Relaxed surfaces of CrSiNb2O10 (P-4)

Miller indices refer to the conventional cell with roughly a = 6.5 Å, c = 4.0 Å. A slab's termination, or an adsorbate's site, needn't be the most stable one. Unless it was free, the lattice is the bulk crystal's, which may come from another functional.

A (001) slab (3 Cr, 6 Nb, 30 O and 3 Si atoms), relaxed in r2SCAN+rVV10:
42
Lattice="6.5178 0 0 0 6.5178 0 0 0 28.8109" pbc="T T F"
O 3.259 0 7.225
Nb 3.259 0 8.916
O 5.278 0.358 9.222
O 1.24 6.159 9.222
O 3.027 1.907 9.315
O 3.491 4.61 9.315
Cr 0 0 10.193
Si 3.259 3.259 10.175
O 4.671 3.038 11.029
O 1.846 3.48 11.029
O 0.339 1.291 11.153
O 6.179 5.226 11.153
O 3.259 0 11.411
Nb 0 3.259 11.562
Nb 3.259 0 13.154
O 0 3.259 13.304
O 5.262 0.363 13.433
O 1.256 6.154 13.433
O 3.028 1.903 13.513
O 3.49 4.615 13.513
Cr 0 0 14.405
Si 3.259 3.259 14.405
O 4.615 3.028 15.298
O 1.903 3.49 15.298
O 0.363 1.256 15.377
O 6.154 5.262 15.377
O 3.259 0 15.507
Nb 0 3.259 15.657
Nb 3.259 0 17.249
O 0 3.259 17.4
O 5.226 0.339 17.658
O 1.291 6.179 17.658
O 3.038 1.846 17.782
O 3.48 4.671 17.782
Cr 0 0 18.618
Si 3.259 3.259 18.636
O 4.61 3.027 19.496
O 1.907 3.491 19.496
O 0.358 1.24 19.589
O 6.159 5.278 19.589
Nb 0 3.259 19.895
O 0 3.259 21.586

A (001) slab (5 Cr, 10 Nb, 50 O and 5 Si atoms), relaxed in r2SCAN+rVV10 with the first 26 atoms held:
70
Lattice="6.5178 0 0 0 6.5178 0 0 0 36.9211" pbc="T T F"
O 4.622 3.008 15.278
O 1.896 3.51 15.278
O 0.388 1.257 15.366
O 6.129 5.26 15.366
O 3.259 0 15.5
Nb 0 3.259 15.593
Nb 3.259 0 17.273
O 0 3.259 17.366
O 5.26 0.388 17.5
O 1.257 6.129 17.5
O 3.008 1.896 17.588
O 3.51 4.622 17.588
Cr 0 0 18.461
Si 3.259 3.259 18.461
O 4.622 3.008 19.333
O 1.896 3.51 19.333
O 0.388 1.257 19.421
O 6.129 5.26 19.421
O 3.259 0 19.555
Nb 0 3.259 19.648
Nb 3.259 0 21.328
O 0 3.259 21.421
O 5.26 0.388 21.555
O 3.008 1.896 21.643
O 3.51 4.622 21.643
O 1.257 6.129 21.555
O 3.259 0 7.249
Nb 3.259 0 8.94
O 5.279 0.364 9.236
O 1.238 6.154 9.236
O 3.022 1.908 9.33
O 3.496 4.61 9.33
Cr 0 0 10.206
Si 3.259 3.259 10.187
O 4.675 3.033 11.035
O 1.843 3.485 11.035
O 0.344 1.293 11.162
O 6.173 5.224 11.162
O 3.259 0 11.435
Nb 0 3.259 11.564
Nb 3.259 0 13.184
O 0 3.259 13.31
O 5.268 0.384 13.429
O 1.25 6.134 13.429
O 3.011 1.908 13.509
O 3.507 4.61 13.509
Cr 0 0 14.401
Si 3.259 3.259 14.399
Cr 0 0 22.52
Si 3.259 3.259 22.522
O 4.61 3.011 23.412
O 1.908 3.507 23.412
O 0.384 1.25 23.492
O 6.134 5.268 23.492
O 3.259 0 23.611
Nb 0 3.259 23.737
Nb 3.259 0 25.357
O 0 3.259 25.486
O 5.224 0.344 25.759
O 1.293 6.173 25.759
O 3.033 1.843 25.886
O 3.485 4.675 25.886
Cr 0 0 26.715
Si 3.259 3.259 26.734
O 4.61 3.022 27.591
O 1.908 3.496 27.591
O 0.364 1.238 27.685
O 6.154 5.279 27.685
Nb 0 3.259 27.981
O 0 3.259 29.672
